Relaxed structures: F-43m ZnTe(111)A on P-3m1 Ag2BaS2(0001)

4 cells of ZnTe(111)A on 4 of Ag2BaS2(0001), with [10-1] along [11-20]; the film is strained by +1.1% and +1.1% in the plane and −0.5% along its normal. The learned potential PET-MAD placed the film on the substrate, for up to three pairs of terminations. DFT then relaxed up to 6 Å on each side of the interface, with the rest of the substrate held and the rest of the film rigid, and the same atoms of each slab alone.

The interface (32 Ag, 16 Ba, 32 S, 28 Te and 28 Zn atoms), relaxed in r2SCAN+rVV10:
136
Lattice="8.7052 0 0 -4.3526 7.5389 0 0 0 64" pbc="T T F"
Ag 2.178 1.256 6.803
Ag 6.531 1.256 6.803
Ag 0.002 5.025 6.803
Ag 4.354 5.025 6.803
S 0.001 2.513 7.275
S 4.354 2.513 7.275
S -2.175 6.282 7.275
S 2.178 6.282 7.275
Ba 0.002 0 9.204
Ba 4.355 0 9.204
Ba -2.174 3.77 9.204
Ba 2.179 3.77 9.204
S 2.179 1.255 11.047
S 6.532 1.255 11.047
S 0.003 5.025 11.047
S 4.355 5.025 11.047
Ag 0 2.513 11.931
Ag 4.353 2.513 11.931
Ag -2.176 6.282 11.931
Ag 2.176 6.282 11.931
Ag 2.176 1.256 13.711
Ag 6.529 1.256 13.711
Ag 0 5.026 13.711
Ag 4.353 5.026 13.711
S 0 2.513 14.58
S 4.353 2.513 14.58
S -2.176 6.282 14.58
S 2.176 6.282 14.58
Ba 0 0 16.423
Ba 4.353 0 16.423
Ba -2.176 3.77 16.423
Ba 2.176 3.77 16.423
S 2.176 1.256 18.266
S 6.529 1.256 18.266
S 0 5.026 18.266
S 4.353 5.026 18.266
Ag 0 2.513 19.134
Ag 4.353 2.513 19.134
Ag -2.176 6.282 19.134
Ag 2.176 6.282 19.134
Ag 2.176 1.256 20.914
Ag 6.529 1.256 20.914
Ag 0 5.026 20.914
Ag 4.353 5.026 20.914
S 0 2.513 21.782
S 4.353 2.513 21.782
S -2.176 6.282 21.782
S 2.176 6.282 21.782
Ba 0 0 23.626
Ba 4.353 0 23.626
Ba -2.176 3.77 23.626
Ba 2.176 3.77 23.626
S 2.176 1.256 25.469
S 6.529 1.256 25.469
S 0 5.026 25.469
S 4.353 5.026 25.469
Ag 0 2.513 26.337
Ag 4.353 2.513 26.337
Ag -2.176 6.282 26.337
Ag 2.176 6.282 26.337
Ag 2.176 1.256 28.117
Ag 6.529 1.256 28.117
Ag 0 5.026 28.117
Ag 4.353 5.026 28.117
S -0.017 2.52 29.002
S 4.366 2.521 28.999
S -2.177 6.265 29
S 2.165 6.288 28.961
Ba 4.348 0.002 30.811
Ba 2.18 3.795 30.808
Ba 4.334 7.517 30.812
Ba 6.519 3.774 30.911
S 2.137 1.281 32.435
S 4.349 5.016 32.728
S 6.512 1.253 32.78
S -0.011 5.044 32.78
Ag 2.216 6.254 33.413
Ag 0.156 2.428 33.574
Ag 4.051 2.043 33.954
Ag -1.909 6.821 33.99
Zn 4.412 4.971 35.106
Zn 6.744 1.106 35.2
Zn 0.23 4.914 35.201
Te 2.353 3.518 35.886
Te -4.06 7.477 35.889
Te -2.036 3.681 35.956
Te 0.177 7.436 35.978
Zn 2.357 3.648 38.524
Zn -4.17 7.417 38.528
Zn -1.99 3.647 38.604
Zn 0.187 7.417 38.623
Te 0.188 2.388 39.41
Te 4.526 2.4 39.42
Te -2.002 6.167 39.42
Te 2.37 6.154 39.408
Zn 0.189 2.39 42.051
Zn 4.541 2.39 42.051
Zn -1.988 6.16 42.051
Zn 2.365 6.16 42.051
Te 2.365 1.132 42.907
Te 6.718 1.132 42.907
Te 0.189 4.902 42.907
Te 4.542 4.902 42.907
Zn 2.365 1.134 45.545
Zn 6.718 1.134 45.545
Zn 0.189 4.903 45.545
Zn 4.541 4.903 45.545
Te -1.987 3.645 46.401
Te 2.365 3.645 46.401
Te -4.164 7.415 46.401
Te 0.189 7.415 46.401
Zn -1.988 3.647 49.039
Zn 2.365 3.647 49.039
Zn -4.164 7.416 49.039
Zn 0.189 7.416 49.039
Te 0.189 2.389 49.894
Te 4.542 2.389 49.894
Te -1.987 6.158 49.894
Te 2.365 6.158 49.894
Zn 0.189 2.39 52.533
Zn 4.541 2.39 52.533
Zn -1.988 6.16 52.533
Zn 2.365 6.16 52.533
Te 4.543 4.902 53.296
Te 2.37 1.128 53.403
Te 6.709 1.126 53.404
Te 0.189 4.909 53.403
Zn 4.546 4.908 55.865
Zn 2.519 1.042 56.055
Zn 6.538 1.028 56.057
Zn 0.176 5.094 56.055
Zn 0.17 2.386 56.625
Te 2.39 3.667 57.039
Te -2.045 3.669 57.057
Te -4.179 7.366 57.058
Te 0.174 7.413 57.202

The strained slab of F-43m ZnTe(111)A alone (28 Te and 28 Zn atoms), relaxed in r2SCAN+rVV10:
56
Lattice="8.7052 0 0 -4.3526 7.5389 0 0 0 34.56" pbc="T T F"
Te 4.319 0.002 6.626
Zn 6.686 0.959 6.608
Te 2.345 3.459 6.624
Zn 0.321 5.012 6.609
Zn 4.374 4.995 6.608
Te -4.015 7.521 6.625
Te -2.007 3.654 6.668
Zn 2.348 3.647 9.274
Zn -4.174 7.429 9.275
Zn 0.161 7.431 9.274
Zn -2.004 3.655 9.351
Te 0.175 2.397 10.176
Te 4.517 2.399 10.176
Te -2.008 6.174 10.176
Te 2.343 6.171 10.153
Zn 0.177 2.395 12.806
Zn 4.529 2.395 12.806
Zn -2 6.165 12.806
Zn 2.353 6.165 12.806
Te 2.353 1.137 13.661
Te 6.706 1.137 13.661
Te 0.177 4.906 13.661
Te 4.53 4.906 13.661
Zn 2.353 1.139 16.3
Zn 6.706 1.139 16.3
Zn 0.177 4.908 16.3
Zn 4.529 4.908 16.3
Te -1.999 3.65 17.155
Te 2.353 3.65 17.155
Te -4.176 7.419 17.155
Te 0.177 7.419 17.155
Zn -2 3.651 19.794
Zn 2.353 3.651 19.794
Zn -4.176 7.421 19.794
Zn 0.177 7.421 19.794
Te 0.177 2.393 20.649
Te 4.53 2.393 20.649
Te -1.999 6.163 20.649
Te 2.353 6.163 20.649
Zn 0.177 2.395 23.288
Zn 4.529 2.395 23.288
Zn -2 6.165 23.288
Zn 2.353 6.165 23.288
Te 4.531 4.907 24.051
Te 2.358 1.133 24.157
Te 6.698 1.131 24.159
Te 0.177 4.914 24.157
Zn 4.534 4.913 26.62
Zn 2.507 1.047 26.81
Zn 6.526 1.033 26.811
Zn 0.164 5.099 26.809
Zn 0.158 2.391 27.38
Te -2.057 3.674 27.812
Te 2.378 3.671 27.794
Te -4.191 7.371 27.813
Te 0.162 7.418 27.956

The interface (32 Ag, 16 Ba, 32 S, 28 Te and 28 Zn atoms), relaxed in r2SCAN+rVV10:
136
Lattice="8.7052 0 0 -4.3526 7.5389 0 0 0 67.2" pbc="T T F"
Ag 2.178 1.256 7.677
Ag 6.531 1.256 7.677
Ag 0.002 5.025 7.677
Ag 4.354 5.025 7.677
S 0.001 2.513 8.15
S 4.354 2.513 8.15
S -2.175 6.282 8.15
S 2.178 6.282 8.15
Ba 0.002 0 10.079
Ba 4.355 0 10.079
Ba -2.174 3.77 10.079
Ba 2.179 3.77 10.079
S 2.179 1.255 11.922
S 6.532 1.255 11.922
S 0.003 5.025 11.922
S 4.355 5.025 11.922
Ag 0 2.513 12.806
Ag 4.353 2.513 12.806
Ag -2.176 6.282 12.806
Ag 2.176 6.282 12.806
Ag 2.176 1.256 14.586
Ag 6.529 1.256 14.586
Ag 0 5.026 14.586
Ag 4.353 5.026 14.586
S 0 2.513 15.454
S 4.353 2.513 15.454
S -2.176 6.282 15.454
S 2.176 6.282 15.454
Ba 0 0 17.297
Ba 4.353 0 17.297
Ba -2.176 3.77 17.297
Ba 2.176 3.77 17.297
S 2.176 1.256 19.14
S 6.529 1.256 19.14
S 0 5.026 19.14
S 4.353 5.026 19.14
Ag 0 2.513 20.009
Ag 4.353 2.513 20.009
Ag -2.176 6.282 20.009
Ag 2.176 6.282 20.009
Ag 2.176 1.256 21.789
Ag 6.529 1.256 21.789
Ag 0 5.026 21.789
Ag 4.353 5.026 21.789
S 0 2.513 22.657
S 4.353 2.513 22.657
S -2.176 6.282 22.657
S 2.176 6.282 22.657
Ba 0 0 24.5
Ba 4.353 0 24.5
Ba -2.176 3.77 24.5
Ba 2.176 3.77 24.5
S 2.176 1.256 26.343
S 6.529 1.256 26.343
S 0 5.026 26.343
S 4.353 5.026 26.343
Ag 0 2.513 27.211
Ag 4.353 2.513 27.211
Ag -2.176 6.282 27.211
Ag 2.176 6.282 27.211
Ag 2.176 1.256 28.992
Ag 6.529 1.256 28.992
Ag 0 5.026 28.992
Ag 4.353 5.026 28.992
S -0.008 2.518 29.857
S 4.362 2.517 29.859
S -2.175 6.273 29.858
S 2.177 6.283 29.874
Ba 0.026 0.018 31.694
Ba 4.327 0.015 31.694
Ba 2.174 3.739 31.694
Ba -2.178 3.771 31.765
S 6.529 1.179 33.512
S 0.067 5.066 33.514
S 4.284 5.066 33.494
S 2.174 1.258 33.895
Ag 2.178 6.282 34.062
Ag 0.029 2.499 34.478
Ag 4.308 2.487 34.503
Ag -2.181 6.332 34.501
Te 6.507 3.78 35.738
Zn -0.181 2.612 37.319
Zn 4.441 2.604 37.305
Zn -2.214 6.151 37.306
Te 2.126 1.279 37.992
Zn 2.143 6.297 38.236
Te 6.481 1.276 38.449
Te -0.045 5.049 38.45
Te 4.323 5.037 38.451
Zn 2.137 1.273 40.776
Zn 6.488 1.263 41.069
Zn -0.031 5.049 41.07
Zn 4.303 5.049 41.072
Te 4.31 0.018 41.851
Te 8.663 0.018 41.851
Te 2.134 3.788 41.851
Te 6.487 3.788 41.851
Zn 4.31 0.02 44.49
Zn 8.663 0.02 44.49
Zn 2.134 3.79 44.49
Zn 6.487 3.79 44.49
Te -0.042 2.531 45.345
Te 4.31 2.531 45.345
Te -2.219 6.301 45.345
Te 2.134 6.301 45.345
Zn -0.042 2.533 47.984
Zn 4.31 2.533 47.984
Zn -2.219 6.303 47.984
Zn 2.134 6.303 47.984
Te 2.134 1.275 48.839
Te 6.487 1.275 48.839
Te -0.042 5.045 48.839
Te 4.31 5.045 48.839
Zn 2.134 1.277 51.478
Zn 6.487 1.277 51.478
Zn -0.043 5.046 51.478
Zn 4.31 5.046 51.478
Te 4.31 0.018 52.333
Te 8.663 0.018 52.333
Te 2.134 3.788 52.333
Te 6.487 3.788 52.333
Zn 4.316 0.009 54.973
Zn 8.631 0.007 54.973
Zn 2.124 3.808 54.973
Zn 6.475 3.788 54.963
Te -0.041 2.523 55.83
Te 4.286 2.523 55.835
Te -2.232 6.313 55.83
Te 2.12 6.298 55.799
Zn -0.571 2.821 58.381
Zn 4.804 2.826 58.391
Zn -2.24 5.71 58.385
Zn 2.109 6.301 58.427
Te 6.468 1.223 59.518
Te -0.02 5.065 59.514
Te 4.243 5.069 59.513

The strained slab of F-43m ZnTe(111)A alone (28 Te and 28 Zn atoms), relaxed in r2SCAN+rVV10:
56
Lattice="8.7052 0 0 -4.3526 7.5389 0 0 0 38.4" pbc="T T F"
Te 6.482 3.789 7.254
Zn -0.31 2.689 8.923
Zn 4.566 2.687 8.921
Zn -2.217 5.999 8.921
Te 2.131 1.275 9.478
Zn 2.132 6.306 9.89
Te 6.482 1.274 10.126
Te -0.036 5.052 10.129
Te 4.303 5.054 10.125
Zn 2.134 1.274 12.331
Zn 6.488 1.266 12.74
Zn -0.033 5.048 12.743
Zn 4.304 5.049 12.739
Te 4.312 0.018 13.48
Te 8.664 0.018 13.48
Te 2.135 3.787 13.48
Te 6.488 3.787 13.48
Zn 4.311 0.019 16.119
Zn 8.664 0.019 16.119
Zn 2.135 3.789 16.119
Zn 6.488 3.789 16.119
Te -0.041 2.531 16.974
Te 4.312 2.531 16.974
Te -2.217 6.3 16.974
Te 2.135 6.3 16.974
Zn -0.041 2.532 19.612
Zn 4.311 2.532 19.612
Zn -2.218 6.302 19.612
Zn 2.135 6.302 19.612
Te 2.135 1.274 20.468
Te 6.488 1.274 20.468
Te -0.041 5.044 20.468
Te 4.312 5.044 20.468
Zn 2.135 1.276 23.106
Zn 6.488 1.276 23.106
Zn -0.041 5.045 23.106
Zn 4.311 5.045 23.106
Te 4.312 0.018 23.962
Te 8.664 0.018 23.962
Te 2.135 3.787 23.962
Te 6.488 3.787 23.962
Zn 4.318 0.008 26.602
Zn 8.632 0.006 26.601
Zn 2.125 3.807 26.601
Zn 6.476 3.787 26.592
Te 2.121 6.297 27.427
Te -0.04 2.522 27.458
Te 4.287 2.522 27.463
Te -2.231 6.312 27.459
Zn -0.569 2.82 30.01
Zn 4.805 2.825 30.019
Zn -2.239 5.709 30.013
Zn 2.11 6.3 30.056
Te 6.469 1.222 31.146
Te -0.018 5.064 31.143
Te 4.245 5.068 31.141
